Relaxed structures: amorphous In40Ga36Zn24 oxide

A learned potential made each cell by melting and quenching, and DFT then relaxed it at 0 K.

A cell of the glass, with its volume free (Ga15In17O58Zn10), relaxed in r2SCAN+rVV10:
100
Lattice="10.7901 0 0 0 10.7901 0 0 0 10.7901" pbc="T T T"
In 4.441 2.187 0.102
O 2.769 3.453 0.282
In 2.766 7.814 0.414
O 10.414 7.961 0.355
Ga 0.973 3.162 0.735
O 8.107 0.664 1.272
O 0.445 1.452 1.35
O 5.807 3.215 1.287
In 4.91 5.258 1.524
Zn 6.474 7.949 1.572
O 1.847 9.396 1.659
O 4.378 7.521 1.802
Ga 7.264 2.269 1.907
O 3.503 1.535 2.013
O 8.636 3.444 1.962
O 6.748 6.053 1.961
Ga 0.196 8.398 2.019
Zn 1.852 0.446 2.28
O 1.044 3.784 2.608
O 1.365 7.039 2.565
Ga 8.074 5.019 2.711
O 9.421 6.248 2.709
Zn 10.15 2.589 2.858
Zn 4.84 0.755 3.104
O 9.798 9.271 3.129
Ga 8.286 10.613 3.058
O 7.132 9.014 3.165
O 6.699 1.148 3.303
O 3.918 4.762 3.281
In 3.03 8.275 3.331
In 2.843 2.958 3.604
In 0.33 5.567 3.806
O 9.315 1.149 3.905
Zn 8.518 7.658 3.874
O 4.231 9.974 4.036
O 1.683 1.189 4.129
O 7.535 4.375 4.402
O 10.257 3.684 4.791
O 1.767 9.027 4.827
O 4.429 1.806 4.903
Ga 3.748 5.555 4.966
O 4.097 7.422 4.968
In 5.761 8.956 5.017
Zn 10.654 8.983 4.957
O 9.992 7.132 5.104
Zn 6.414 1.474 5.222
O 1.827 6.083 5.267
In 10.756 1.57 5.416
In 2.996 0.258 5.599
O 2.802 3.777 5.627
O 7.158 7.464 5.551
Zn 6.708 5.573 5.668
O 7.06 10.509 5.733
Ga 8.643 3.667 5.804
O 10.255 10.373 6.221
O 5.004 5.109 6.299
Ga 2.316 7.812 6.284
O 6.747 2.788 6.616
O 1.396 1.175 6.885
In 4.517 3.122 6.867
Ga 1.899 4.87 6.869
O 8.344 5.204 6.927
O 9.338 2.255 6.967
In 10.001 6.677 7.121
O 2.885 9.491 7.067
In 8.516 0.009 7.2
O 0.737 7.997 7.381
Ga 7.037 7.981 7.375
O 5.403 8.783 7.376
O 0.197 4.844 7.505
O 2.903 6.384 7.503
O 3.895 1.209 7.569
O 8.579 8.718 7.919
In 0.866 9.987 7.887
O 2.669 3.721 8.284
Ga 2.213 1.795 8.437
Ga 6.882 2.51 8.482
O 6.574 6.578 8.507
In 4.563 6.883 8.545
In 10.124 3.399 8.737
In 4.148 10.179 8.679
O 7.494 0.808 8.792
Ga 7.888 5.396 8.789
O 5.24 3.024 9.042
O 9.297 6.539 9.232
O 8.088 3.674 9.31
O 2.175 0.091 9.433
O 10.088 10.106 9.397
O 0.703 2.141 9.519
Ga 2.806 4.813 9.814
O 4.018 8.441 9.762
Ga 9.168 8.436 9.812
O 4.434 5.576 10.282
O 1.773 6.25 10.31
O 5.08 0.268 10.434
Zn 0.346 0.439 10.514
In 7.064 10.588 10.529
O 10.554 4.246 10.686
Zn 10.663 6.096 10.757
O 7.52 8.624 10.76

A cell of the glass, with its volume free (Ga15In17O58Zn10), relaxed in r2SCAN+rVV10:
100
Lattice="10.818 0 0 0 10.818 0 0 0 10.818" pbc="T T T"
O 1.58 1.798 0.135
O 3.391 3.812 0.096
Ga 3.399 1.92 0.37
In 4.711 5.433 0.445
O 7.36 1.157 0.464
Ga 9.07 2.113 0.848
O 6.544 6.465 0.762
In 1.505 3.945 1.077
Ga 7.54 4.9 1.323
Zn 10.78 6.548 1.268
O 5.12 8.957 1.29
O 4.55 1.049 1.449
In 7.951 10.107 1.504
O 9.654 0.539 1.749
O 10.549 3.112 1.704
O 5.794 4.079 1.663
O 9.054 5.806 2.018
O 8.086 3.164 2.134
O 10.535 8.189 2.22
O 1.863 10.266 2.206
In 6.174 2.111 2.256
O 4.188 6.272 2.324
In 0.705 1.24 2.416
O 1.186 5.507 2.419
Zn 5.912 7.445 2.393
In 3.888 10.157 2.399
O 2.371 2.586 2.516
O 7.523 8.607 2.962
Zn 9.681 4.194 3.07
O 7.091 0.475 3.21
Zn 9.022 7.382 3.163
Ga 1.027 8.954 3.214
Ga 2.63 6.163 3.284
Zn 5.161 4.785 3.558
O 6.521 6.105 3.787
O 2.329 7.856 3.959
Zn 8.663 1.297 4.054
O 5.006 2.752 4.139
Ga 3.02 2.798 4.223
O 4.708 9.668 4.228
O 10.46 1.898 4.301
O 3.291 4.763 4.391
In 6.752 9.65 4.601
O 0.326 10.017 4.578
O 2.756 0.913 4.652
O 9.18 4.785 4.811
O 9.31 7.55 5.191
In 7.674 6.228 5.438
O 8.475 10.549 5.508
O 7.762 2.243 5.62
Ga 9.808 9.283 5.599
Ga 3.708 10.427 5.561
O 1.539 3.101 5.665
In 0.985 0.94 5.82
Zn 2.443 7.584 5.949
In 10.236 3.505 5.976
O 1.089 6.143 6.048
In 5.748 2.411 6.13
O 6.612 8.345 6.222
In 2.621 4.745 6.457
O 2.604 9.364 6.587
O 4.869 0.49 6.704
O 3.793 6.484 6.931
Ga 8.362 1.067 7.002
O 4.23 3.425 7.034
O 6.702 5.271 6.953
O 10.173 1.613 7.167
O 10.611 9.108 7.218
In 10.38 6.745 7.273
O 9.657 4.633 7.744
O 1.994 0.828 7.75
Ga 5.309 6.169 7.838
Ga 6.605 9.119 7.876
O 7.062 2.157 8.1
O 7.988 10.427 8.186
Ga 1.522 9.368 8.263
Ga 3.853 0.339 8.353
In 7.54 4.136 8.492
O 8.785 7.338 8.484
O 2.266 4.504 8.564
O 1.133 7.503 8.605
Ga 3.91 3.584 8.887
O 5.979 7.597 8.872
O 5.529 10.2 9.015
In 0.511 1.386 9.178
O 5.363 4.788 9.203
In 9.463 9.214 9.153
O 3.031 9.764 9.327
Ga 1.999 6.143 9.423
Zn 6.691 0.857 9.542
O 4.229 1.81 9.46
O 0.348 10.189 9.568
Zn 10.072 4.396 9.701
O 9.697 2.471 9.919
Zn 7.664 7.025 10.1
In 4.533 8.62 10.166
O 8.212 4.864 10.304
O 3.465 6.803 10.283
O 0.604 5.478 10.56
O 8.192 8.847 10.736

A cell of the glass, with its volume free (Ga15In17O58Zn10), relaxed in r2SCAN+rVV10:
100
Lattice="10.9071 0 0 0 10.9071 0 0 0 10.9071" pbc="T T T"
O 9.653 10.283 0.028
In 9.572 8.032 0.117
Ga 7.253 5.506 0.156
In 10.073 4.289 0.309
O 5.869 6.66 0.368
O 7.261 9.204 0.358
Zn 2.677 9.321 0.548
O 1.388 10.79 0.496
O 3.288 2.102 0.595
Ga 1.451 1.725 0.789
In 1.794 6.284 0.842
O 8.86 6.064 0.898
Ga 7.083 2.529 0.979
O 4.557 10.092 0.98
O 6.297 4.189 1.193
O 8.84 2.939 1.323
O 3.427 4.926 1.255
Ga 4.216 0.888 1.631
Ga 5.066 5.542 1.643
Zn 10.733 10.209 1.655
O 0.425 5.143 1.919
O 6.095 1.248 1.989
O 2.513 7.882 2.001
O 10.334 8.185 2.093
In 6.428 9.846 2.129
O 0.436 1.994 2.339
In 9.69 6.284 2.945
Ga 9.682 2.654 2.956
O 3.296 0.745 3.212
O 5.277 6.423 3.185
Ga 3.759 7.601 3.357
O 8.594 1.288 3.545
Zn 0.998 8.445 3.493
O 7.878 9.346 3.5
O 0.339 10.363 3.492
O 5.153 9.012 3.638
Zn 6.751 1.692 3.836
Zn 1.464 4.98 3.823
O 9.638 4.214 3.901
In 1.433 1.271 4.055
O 7.983 6.371 4.094
O 0.397 6.685 4.315
O 3.06 6.005 4.423
O 2.692 8.733 4.517
In 9.326 10.438 4.461
O 6.501 3.515 4.602
In 6.737 7.889 4.639
O 1.295 3.247 4.734
Zn 4.869 5.072 4.72
In 3.993 10.471 4.897
O 5.579 0.92 5.178
In 8.073 4.708 5.32
O 10.346 0.959 5.743
O 2.207 0.47 5.878
O 5.427 6.678 5.852
O 10.377 9.194 5.912
Ga 5.729 2.526 6.094
Ga 0.125 3.423 6.15
O 4.364 3.723 6.083
In 3.353 7.5 6.133
Ga 0.301 6.667 6.159
O 7.334 9.121 6.296
Ga 0.61 10.521 6.525
O 9.422 6.669 6.583
O 4.303 9.322 6.634
O 9.268 3.624 6.667
O 1.015 4.999 6.789
Zn 2.895 4.386 7.026
O 1.44 7.784 7.094
Zn 9.078 1.638 7.19
O 7.078 4.972 7.303
O 6.987 2.139 7.414
In 9.017 8.71 7.429
Ga 5.897 9.165 7.466
Zn 2.157 1.384 7.745
O 0.41 2.434 7.719
Ga 5.512 5.931 7.717
O 3.608 6.107 7.716
O 1.265 10.612 8.248
In 8.916 5.564 8.252
O 9.128 10.814 8.262
O 2.79 3.004 8.548
O 6.012 7.549 8.457
Ga 6.803 3.3 8.828
In 2.068 7.127 8.949
Ga 0.982 3.75 8.966
O 5.993 10.189 8.976
O 8.838 7.582 9.146
O 5.341 4.397 9.171
O 10.551 4.996 9.324
Zn 0.053 10.683 9.628
O 8.02 4.385 9.821
O 2.107 5.179 9.881
In 7.751 10.822 9.871
O 3.429 8.138 10.142
O 6.985 1.875 10.183
In 3.707 3.855 10.303
In 5.455 8.512 10.268
O 0.522 2.764 10.538
O 0.733 7.679 10.504

A cell of the glass, with its volume free (Ga15In17O58Zn10), relaxed in r2SCAN+rVV10:
100
Lattice="10.7672 0 0 0 10.7672 0 0 0 10.7672" pbc="T T T"
In 0.59 2.115 0
O 10.354 6.218 0.038
O 5.01 0.899 0.235
O 2.293 0.816 0.409
O 7.09 3.566 0.478
In 6.152 5.469 0.496
Ga 4.445 8.456 0.8
O 4.401 4.043 0.936
O 2.123 6.49 1.049
O 10.674 8.862 1.195
In 9.031 7.27 1.255
O 2.778 9.096 1.266
Zn 10.493 4.735 1.402
O 1.294 3.585 1.527
O 4.961 6.844 1.52
O 10.323 1.177 1.612
In 5.789 2.426 1.602
Zn 3.296 0.117 1.988
O 7.86 8.76 2.03
In 9.27 10.236 2.049
In 2.908 4.907 2.164
O 7.442 6.056 2.293
O 5.241 9.414 2.314
O 7.476 0.958 2.404
In 1.322 7.754 2.512
O 9.328 3.79 2.63
O 10.396 6.451 2.772
O 4.691 1.251 2.989
Zn 9.068 1.959 2.994
Zn 0.999 2.425 3.034
In 6.309 7.679 3.04
Ga 6.098 0.01 3.211
Ga 7.898 4.626 3.307
O 2.139 0.846 3.393
O 6.33 3.635 3.47
O 2.886 3.5 3.79
O 2.513 6.256 3.859
O 9.84 9.861 4.045
O 1.973 8.872 4.15
Ga 3.427 1.848 4.412
O 10.493 1.816 4.413
Zn 10.37 5.989 4.638
O 4.969 7.517 4.655
In 0.928 10.618 4.8
O 8.559 4.94 5.043
Ga 3.156 7.727 4.955
O 6.492 10.321 4.952
O 7.486 7.917 5.077
Zn 2.407 4.769 5.178
Ga 6.154 3.224 5.27
Ga 9.069 8.951 5.45
O 4.884 1.948 5.619
O 7.729 2.267 5.739
O 0.497 4.622 5.677
In 9.716 3.16 5.81
O 10.211 7.543 5.776
Ga 5.797 8.717 5.852
O 2.515 1.151 6.021
Ga 7.26 0.59 6.347
In 7.441 6.176 6.308
O 5.955 4.689 6.403
O 4.221 9.556 6.366
O 2.858 7.342 6.78
O 0.69 9.879 6.783
O 8.62 10.201 6.8
Ga 4.208 0.597 6.866
O 3.173 4.509 6.896
In 0.834 7.812 7.278
Zn 4.343 5.969 7.366
O 5.847 7.503 7.391
O 10.695 2.561 7.506
O 5.962 0.516 7.67
In 1.22 0.885 7.767
In 1.362 4.124 7.831
O 8.409 6.957 7.903
Zn 6.06 3.823 8.223
Zn 3.698 8.794 8.223
O 0.372 5.999 8.314
O 3.276 0.068 8.509
O 7.958 3.962 8.466
Zn 9.128 10.476 8.731
O 4.639 2.757 9.036
Ga 6.994 7.72 8.956
O 1.982 2.387 9.144
O 5.189 5.441 9.241
In 9.242 5.505 9.152
O 1.789 8.161 9.271
O 0.079 0.203 9.479
O 7.783 9.278 9.501
O 2.269 4.934 9.631
O 8.039 1.118 9.671
In 6.29 10.7 9.695
Ga 3.538 1.387 9.833
O 5.052 8.74 9.813
Ga 3.887 4.231 9.853
Ga 8.272 2.861 9.97
Ga 1.361 6.461 10.094
O 9.925 3.607 10.34
O 7.639 6.613 10.381
In 1.308 9.725 10.624

A cell of the glass, with its volume free (Ga16In16O58Zn10), relaxed in r2SCAN+rVV10:
100
Lattice="10.7622 0 0 0 10.7622 0 0 0 10.7622" pbc="T T T"
O 1.952 0.972 0.249
Ga 8.763 1.523 0.327
O 10.749 9.223 0.304
O 7.921 10.538 0.272
Ga 3.268 7.724 0.651
In 8.738 8.552 0.672
O 6.915 1.968 0.794
O 4.266 3.027 0.835
O 9.183 3.514 0.777
O 1.305 3.349 0.997
O 6.268 4.898 1.059
O 9.559 6.603 1.093
O 2.711 9.438 1.141
O 6.829 7.793 1.327
Ga 0.93 10.485 1.294
O 10.209 1.082 1.576
Ga 2.753 2.396 1.641
Ga 7.055 0.072 1.922
O 3.647 6.508 1.973
In 7.462 3.537 2.094
In 10.541 3.338 2.395
In 4.728 4.735 2.378
O 8.404 9.443 2.612
Zn 3.877 10.111 2.555
Ga 10.22 6.611 2.774
O 5.728 10.12 2.887
O 3.157 1.152 3.036
O 7.946 1.382 3.031
O 0.954 7.778 2.992
O 0.736 5.221 3.128
Ga 2.23 6.454 3.102
O 3.075 3.726 3.175
In 6.978 7.967 3.346
O 0.791 10.436 3.298
In 9.543 0.086 3.562
O 8.836 4.093 3.573
O 5.906 6.037 3.756
O 6.021 3.205 3.853
O 3.329 8.783 3.932
O 8.951 7.092 3.983
Zn 4.272 2.339 4.346
O 0.459 2.711 4.35
Ga 1.53 9.028 4.367
Zn 1.76 1.213 4.487
Ga 1.82 4.173 4.659
O 3.008 5.847 4.719
Zn 7.164 4.742 4.763
In 7.087 1.492 4.936
O 6.091 8.313 5.223
Ga 4.935 6.505 5.28
Zn 9.681 3.589 5.428
O 8.51 10.635 5.364
O 5.184 0.882 5.61
In 4.337 9.565 5.595
O 2.827 2.878 5.682
O 2.143 10.443 5.651
In 9.899 6.727 5.815
O 0.871 7.954 5.796
O 0.811 5.177 5.999
O 8.61 5.113 6.135
O 8.379 2.434 6.266
O 5.745 5.108 6.281
Ga 2.103 6.614 6.318
Zn 7.397 9.328 6.346
O 3.826 7.525 6.364
O 8.354 7.715 6.869
Ga 2.435 2.639 7.472
In 7.298 6.012 7.541
In 9.075 0.989 7.556
In 1.446 10.552 7.613
O 4.78 9.472 7.685
In 5.246 0.849 7.816
O 0.752 1.888 7.781
O 10.215 10.044 7.816
O 7.206 10.717 7.829
Zn 4.905 4.433 8.044
O 3.186 1.059 8.105
O 2.419 6.726 8.152
Ga 4.114 7.79 8.323
Zn 9.197 8.549 8.425
O 3.029 4.045 8.531
O 5.372 6.296 8.567
O 5.659 2.763 8.692
O 10.353 7.104 9.041
O 2.167 9.241 9.067
O 0.412 4.387 9.327
Ga 1.929 5.381 9.285
O 7.742 5.347 9.417
O 9.486 1.744 9.461
O 7.636 8.243 9.574
Zn 6.585 9.86 9.624
Ga 0.891 8.111 9.838
In 0.647 2.386 9.946
O 5.124 0.375 10.079
Zn 3.293 10.511 10.122
In 9.59 5.321 10.219
O 4.569 8.044 10.191
Ga 5.439 2.231 10.454
In 6.34 6.594 10.5
O 1.859 6.704 10.698

A cell of the glass, with its volume free (Ga15In17O58Zn10), relaxed in r2SCAN+rVV10:
100
Lattice="10.7634 0 0 0 10.7634 0 0 0 10.7634" pbc="T T T"
O 1.599 4.378 0.001
O 4.933 4.158 0.166
O 8.699 10.245 0.2
In 0.752 2.353 0.3
Zn 8.606 5.7 0.481
Zn 0.717 7.693 0.464
In 5.671 0.716 0.565
Ga 2.519 10.085 0.637
O 1.009 0.304 0.829
O 7.911 7.583 0.766
O 6.919 2.297 0.874
O 9.629 1.721 1.01
Zn 6.039 7.981 1.195
O 10.361 6.16 1.296
O 2.504 8.286 1.297
O 3.914 0.183 1.445
Zn 3.654 6.593 1.414
Ga 10.055 10.564 1.458
Ga 6.049 3.96 1.651
Ga 0.977 4.99 1.659
O 10.691 8.836 1.8
O 7.726 4.742 1.938
O 0.569 3.292 2.243
Zn 8.141 1.71 2.276
Zn 9.254 7.658 2.258
O 5.065 5.659 2.509
O 2.475 5.484 2.581
O 6.258 0.324 2.786
O 5.47 8.599 2.929
O 5.071 3.1 3.012
O 9.039 0.001 3.099
Zn 1.547 8.673 3.127
Ga 4.3 10.191 3.117
Ga 3.717 4.327 3.5
O 2.41 10.307 3.556
In 8.503 4.64 3.822
O 8.088 2.582 4.029
O 8.595 7.919 4.007
In 7.258 9.554 3.959
Ga 0.772 3.192 4.061
O 2.59 2.995 4.336
In 5.305 6.753 4.279
O 0.682 7.399 4.252
In 6.001 1.778 4.363
O 10.451 4.641 4.477
O 3.538 7.92 4.682
O 4.523 0.275 4.828
In 9.271 0.914 4.981
O 6.959 5.44 4.951
In 2.428 0.936 5.184
O 0.366 1.729 5.153
O 3.927 5.211 5.168
Ga 10.053 8.029 5.293
O 7.301 0.415 5.524
O 6.218 8.31 5.541
In 2.195 6.65 5.589
O 9.672 9.76 5.964
In 4.342 9.237 6.121
O 5.704 2.734 6.256
Ga 6.806 4.203 6.38
Zn 10.343 4.877 6.401
O 9.218 6.778 6.512
Zn 3.416 3.877 6.597
O 8.625 3.896 6.715
O 1.6 4.986 6.743
O 2.633 10.336 6.806
In 7.238 7.143 6.901
O 0.715 7.77 6.854
O 2.729 2.069 7.112
O 6.076 5.501 7.44
In 6.567 1.127 7.505
O 3.624 7.845 7.666
O 5.113 10.406 7.737
Ga 9.606 9.974 7.809
Zn 0.983 1.754 8.129
Ga 10.295 7.021 8.168
In 1.799 8.975 8.173
Ga 3.543 0.694 8.318
O 0.42 10.66 8.401
O 8.052 10.702 8.43
O 10.346 5.2 8.491
Ga 8.851 3.896 8.608
O 3.716 4.496 8.581
O 7.449 2.586 8.734
O 6.76 7.829 8.789
In 1.75 5.257 8.886
O 9.401 8.43 8.886
O 10.224 2.57 9.146
In 4.842 8.665 9.186
O 4.892 1.59 9.404
O 1.139 7.258 9.424
In 5.75 5.508 9.466
O 7.85 5.11 9.646
O 3.092 9.958 9.603
O 2.35 1.987 9.713
Ga 3.856 3.104 9.827
In 8.545 1.373 10.014
Ga 7.879 8.846 10.023
O 4.812 7.025 10.641
O 6.103 9.574 10.647
